Relaxed structures: Fm-3m BaO(100) on F-43m ZnTe(110)

10 cells of BaO(100) on 6 of ZnTe(110), with [021] along [001]; the film is strained by +4.7% and −1.3% in the plane and −0.8% along its normal. The learned potential PET-MAD placed the film on the substrate, for up to three pairs of terminations. DFT then relaxed up to 6 Å on each side of the interface, with the rest of the substrate held and the rest of the film rigid, and the same atoms of each slab alone.

The interface (70 Ba, 70 O, 54 Te and 54 Zn atoms), relaxed in r2SCAN+rVV10:
248
Lattice="0 12.1707 0 -12.909 0 0 0 0 50.4" pbc="T T F"
Te -10.761 4.4 6.645
Te -6.458 4.4 6.645
Te -2.155 4.4 6.645
Te -10.761 10.485 6.645
Te -6.458 10.485 6.645
Te -2.155 10.485 6.645
Zn -8.611 5.62 7.373
Zn -4.308 5.62 7.373
Zn -0.005 5.62 7.373
Zn -8.611 11.705 7.373
Zn -4.308 11.705 7.373
Zn -0.005 11.705 7.373
Zn -10.759 3.059 8.906
Zn -6.456 3.059 8.906
Zn -2.153 3.059 8.906
Zn -10.759 9.144 8.906
Zn -6.456 9.144 8.906
Zn -2.153 9.144 8.906
Te -8.609 1.528 9.011
Te -4.306 1.528 9.011
Te -0.003 1.528 9.011
Te -8.609 7.613 9.011
Te -4.306 7.613 9.011
Te -0.003 7.613 9.011
Te -10.757 4.547 11.114
Te -6.454 4.547 11.114
Te -2.151 4.547 11.114
Te -10.757 10.633 11.114
Te -6.454 10.633 11.114
Te -2.151 10.633 11.114
Zn -8.605 6.075 11.157
Zn -4.302 6.075 11.157
Zn 0.001 6.075 11.157
Zn -8.605 12.16 11.157
Zn -4.302 12.16 11.157
Zn 0.001 12.16 11.157
Te -8.606 1.521 13.28
Te -4.303 1.521 13.28
Te 0 1.521 13.28
Zn -10.758 3.043 13.28
Zn -6.455 3.043 13.28
Zn -2.151 3.043 13.28
Te -8.606 7.607 13.28
Te -4.303 7.607 13.28
Te 0 7.607 13.28
Zn -10.758 9.128 13.28
Zn -6.455 9.128 13.28
Zn -2.151 9.128 13.28
Zn -8.606 0 15.432
Zn -4.303 0 15.432
Zn 0 0 15.432
Te -10.758 4.564 15.432
Te -6.455 4.564 15.432
Te -2.151 4.564 15.432
Zn -8.606 6.085 15.432
Zn -4.303 6.085 15.432
Zn 0 6.085 15.432
Te -10.758 10.649 15.432
Te -6.455 10.649 15.432
Te -2.151 10.649 15.432
Te -8.606 1.521 17.583
Te -4.303 1.521 17.583
Te 0 1.521 17.583
Zn -10.758 3.043 17.583
Zn -6.455 3.043 17.583
Zn -2.151 3.043 17.583
Te -8.606 7.607 17.583
Te -4.303 7.607 17.583
Te 0 7.607 17.583
Zn -10.758 9.128 17.583
Zn -6.455 9.128 17.583
Zn -2.151 9.128 17.583
Te -10.763 4.582 19.731
Te -6.427 4.607 19.701
Te -2.176 4.6 19.709
Zn -8.598 6.09 19.722
Zn -0.012 6.102 19.734
Te -10.762 10.629 19.746
Zn -8.6 12.14 19.695
Zn -4.312 12.119 19.669
Zn -0.013 12.134 19.686
Te -6.456 10.602 19.765
Te -2.161 10.609 19.755
Zn -4.3 6.202 19.851
Te -4.323 1.517 21.792
Te -8.589 1.589 21.789
Te -0.026 1.562 21.794
Zn -2.209 3.082 21.839
Zn -10.771 3.068 21.888
Zn -6.41 3.125 21.857
Te -8.59 7.645 21.867
Te -0.042 7.639 21.893
Zn -10.767 9.124 21.932
Zn -6.327 9.07 21.946
Zn -2.285 9.111 21.953
Te -4.293 7.466 22.163
Zn -4.311 11.725 23.432
Zn -12.902 11.769 23.428
Zn -8.549 11.777 23.39
Zn -8.655 5.649 23.486
Zn -0.097 5.642 23.525
Te -2.184 4.295 24.119
Te -6.516 4.407 24.093
Te -10.729 10.581 24.132
Te -10.806 4.419 24.153
Te -6.463 10.515 24.199
Te -2.141 10.56 24.195
Zn -4.333 5.708 24.935
O -4.349 6.208 26.706
Ba -7.187 7.442 27.332
Ba -3.247 8.699 27.341
Ba -4.668 0.084 27.411
Ba -0.861 1.35 27.364
Ba -9.873 2.577 27.368
Ba -10.98 6.25 27.424
Ba -12.399 9.874 27.395
Ba -8.575 11.088 27.394
Ba -5.995 3.604 27.457
Ba -1.792 4.985 27.476
O -10.885 0.07 27.571
O -7.056 1.244 27.592
O -3.245 2.389 27.613
O -12.307 3.735 27.625
O -8.335 4.93 27.594
O -0.512 7.335 27.563
O -9.498 8.529 27.589
O -5.586 9.687 27.621
O -1.817 11.007 27.621
O -7.039 7.353 30.037
Ba -11.114 0.129 30.107
O -4.598 0.088 30.068
Ba -7.245 1.305 30.144
O -0.734 1.324 30.056
O -9.77 2.548 30.055
Ba -3.317 2.538 30.129
O -5.844 3.799 30.084
Ba -8.457 5.004 30.117
O -2.061 5.023 30.081
O -11.011 6.199 30.08
Ba -0.7 7.445 30.134
O -3.259 8.545 30.054
Ba -9.769 8.658 30.125
O -12.286 9.83 30.063
Ba -5.909 9.838 30.106
O -8.457 11.057 30.065
Ba -2.06 11.082 30.132
Ba -12.298 3.754 30.154
Ba -4.578 6.205 30.153
O -11.032 0.101 32.865
Ba -4.578 0.101 32.865
O -7.159 1.318 32.865
Ba -0.705 1.318 32.865
Ba -9.741 2.536 32.865
O -3.287 2.536 32.865
O -12.323 3.753 32.865
Ba -5.869 3.753 32.865
O -8.45 4.97 32.865
Ba -1.996 4.97 32.865
Ba -11.032 6.187 32.865
O -4.578 6.187 32.865
Ba -7.159 7.404 32.865
O -0.705 7.404 32.865
O -9.741 8.621 32.865
Ba -3.287 8.621 32.865
Ba -12.323 9.838 32.865
O -5.869 9.838 32.865
Ba -8.45 11.055 32.865
O -1.996 11.055 32.865
Ba -11.032 0.101 35.6
O -4.578 0.101 35.6
Ba -7.159 1.318 35.6
O -0.705 1.318 35.6
O -9.741 2.536 35.6
Ba -3.287 2.536 35.6
Ba -12.323 3.753 35.6
O -5.869 3.753 35.6
Ba -8.45 4.97 35.6
O -1.996 4.97 35.6
O -11.032 6.187 35.6
Ba -4.578 6.187 35.6
O -7.159 7.404 35.6
Ba -0.705 7.404 35.6
Ba -9.741 8.621 35.6
O -3.287 8.621 35.6
O -12.323 9.838 35.6
Ba -5.869 9.838 35.6
O -8.45 11.055 35.6
Ba -1.996 11.055 35.6
O -11.032 0.101 38.335
Ba -4.578 0.101 38.335
O -7.159 1.318 38.335
Ba -0.705 1.318 38.335
Ba -9.741 2.536 38.335
O -3.287 2.536 38.335
O -12.323 3.753 38.335
Ba -5.869 3.753 38.335
O -8.45 4.97 38.335
Ba -1.996 4.97 38.335
Ba -11.032 6.187 38.335
O -4.578 6.187 38.335
Ba -7.159 7.404 38.335
O -0.705 7.404 38.335
O -9.741 8.621 38.335
Ba -3.287 8.621 38.335
Ba -12.323 9.838 38.335
O -5.869 9.838 38.335
Ba -8.45 11.055 38.335
O -1.996 11.055 38.335
Ba -11.03 0.104 41.087
O -4.596 0.11 41.147
Ba -7.157 1.321 41.087
O -0.724 1.327 41.147
O -9.76 2.544 41.147
Ba -3.284 2.538 41.087
Ba -12.32 3.756 41.087
O -5.887 3.761 41.147
Ba -8.448 4.973 41.087
O -2.014 4.978 41.147
O -11.051 6.195 41.147
Ba -4.575 6.19 41.087
O -7.178 7.412 41.147
Ba -0.702 7.407 41.087
Ba -9.739 8.624 41.087
O -3.305 8.629 41.147
O -12.342 9.846 41.147
Ba -5.866 9.841 41.087
O -8.469 11.063 41.147
Ba -1.993 11.058 41.087
O -11.039 0.091 43.653
O -7.166 1.308 43.653
O -3.293 2.526 43.653
O -12.33 3.743 43.653
O -8.457 4.96 43.653
O -4.584 6.177 43.653
O -0.712 7.394 43.653
O -9.748 8.611 43.653
O -5.875 9.828 43.653
O -2.002 11.045 43.653
Ba -4.581 0.1 43.778
Ba -0.709 1.317 43.778
Ba -9.745 2.534 43.778
Ba -5.872 3.751 43.778
Ba -2 4.968 43.778
Ba -11.036 6.185 43.778
Ba -7.163 7.402 43.778
Ba -3.29 8.619 43.778
Ba -12.327 9.836 43.778
Ba -8.454 11.053 43.778

The strained slab of Fm-3m BaO(100) alone (70 Ba and 70 O atoms), relaxed in r2SCAN+rVV10:
140
Lattice="0 12.1707 0 -12.909 0 0 0 0 30.24" pbc="T T F"
Ba -4.636 0.125 6.958
Ba -0.763 1.341 6.958
Ba -9.799 2.56 6.958
Ba -5.926 3.776 6.957
Ba -2.053 4.993 6.958
Ba -11.09 6.21 6.958
Ba -7.218 7.428 6.958
Ba -3.345 8.645 6.957
Ba -12.381 9.861 6.958
Ba -8.509 11.08 6.957
O -10.884 0.048 7.084
O -7.01 1.266 7.083
O -3.138 2.481 7.083
O -12.174 3.7 7.084
O -8.302 4.916 7.084
O -4.428 6.133 7.083
O -0.556 7.349 7.083
O -9.592 8.568 7.084
O -5.72 9.785 7.083
O -1.847 11.001 7.083
Ba -11.072 0.127 9.646
O -4.586 0.111 9.577
Ba -7.2 1.344 9.646
O -0.714 1.327 9.576
O -9.75 2.544 9.576
Ba -3.327 2.561 9.646
Ba -12.363 3.778 9.646
O -5.878 3.762 9.577
Ba -8.49 4.996 9.645
O -2.004 4.978 9.577
O -11.04 6.196 9.577
Ba -4.618 6.213 9.646
O -7.168 7.413 9.576
Ba -0.745 7.429 9.646
Ba -9.781 8.647 9.645
O -3.296 8.629 9.577
O -12.332 9.847 9.577
Ba -5.909 9.863 9.646
O -8.459 11.064 9.576
Ba -2.036 11.081 9.646
O -11.044 0.113 12.391
Ba -4.589 0.113 12.391
O -7.171 1.33 12.391
Ba -0.717 1.33 12.391
Ba -9.753 2.547 12.391
O -3.299 2.547 12.391
O -12.335 3.764 12.391
Ba -5.88 3.764 12.391
O -8.462 4.981 12.391
Ba -2.008 4.981 12.391
Ba -11.044 6.198 12.391
O -4.589 6.198 12.391
Ba -7.171 7.415 12.391
O -0.717 7.415 12.391
O -9.753 8.633 12.391
Ba -3.299 8.633 12.391
Ba -12.335 9.85 12.391
O -5.88 9.85 12.391
Ba -8.462 11.067 12.391
O -2.008 11.067 12.391
Ba -11.044 0.113 15.126
O -4.589 0.113 15.126
Ba -7.171 1.33 15.126
O -0.717 1.33 15.126
O -9.753 2.547 15.126
Ba -3.299 2.547 15.126
Ba -12.335 3.764 15.126
O -5.88 3.764 15.126
Ba -8.462 4.981 15.126
O -2.008 4.981 15.126
O -11.044 6.198 15.126
Ba -4.589 6.198 15.126
O -7.171 7.415 15.126
Ba -0.717 7.415 15.126
Ba -9.753 8.633 15.126
O -3.299 8.633 15.126
O -12.335 9.85 15.126
Ba -5.88 9.85 15.126
O -8.462 11.067 15.126
Ba -2.008 11.067 15.126
O -11.044 0.113 17.861
Ba -4.589 0.113 17.861
O -7.171 1.33 17.861
Ba -0.717 1.33 17.861
Ba -9.753 2.547 17.861
O -3.299 2.547 17.861
O -12.335 3.764 17.861
Ba -5.88 3.764 17.861
O -8.462 4.981 17.861
Ba -2.008 4.981 17.861
Ba -11.044 6.198 17.861
O -4.589 6.198 17.861
Ba -7.171 7.415 17.861
O -0.717 7.415 17.861
O -9.753 8.633 17.861
Ba -3.299 8.633 17.861
Ba -12.335 9.85 17.861
O -5.88 9.85 17.861
Ba -8.462 11.067 17.861
O -2.008 11.067 17.861
Ba -11.041 0.116 20.613
Ba -7.169 1.333 20.613
Ba -3.296 2.55 20.613
Ba -12.332 3.767 20.613
Ba -8.46 4.984 20.613
Ba -4.587 6.201 20.613
Ba -0.714 7.418 20.613
Ba -9.75 8.636 20.613
Ba -5.878 9.853 20.613
Ba -2.005 11.07 20.613
O -4.608 0.121 20.673
O -0.735 1.338 20.673
O -9.771 2.555 20.673
O -5.899 3.773 20.673
O -2.026 4.99 20.673
O -11.062 6.207 20.673
O -7.19 7.424 20.673
O -3.317 8.641 20.673
O -12.353 9.858 20.673
O -8.481 11.075 20.673
O -11.05 0.103 23.179
O -7.178 1.32 23.179
O -3.305 2.537 23.179
O -12.341 3.754 23.179
O -8.469 4.971 23.179
O -4.596 6.188 23.179
O -0.723 7.405 23.179
O -9.76 8.623 23.179
O -5.887 9.84 23.179
O -2.014 11.057 23.179
Ba -4.593 0.111 23.304
Ba -0.72 1.329 23.304
Ba -9.757 2.546 23.304
Ba -5.884 3.763 23.304
Ba -2.011 4.98 23.304
Ba -11.047 6.197 23.304
Ba -7.175 7.414 23.304
Ba -3.302 8.631 23.304
Ba -12.338 9.848 23.304
Ba -8.466 11.065 23.304
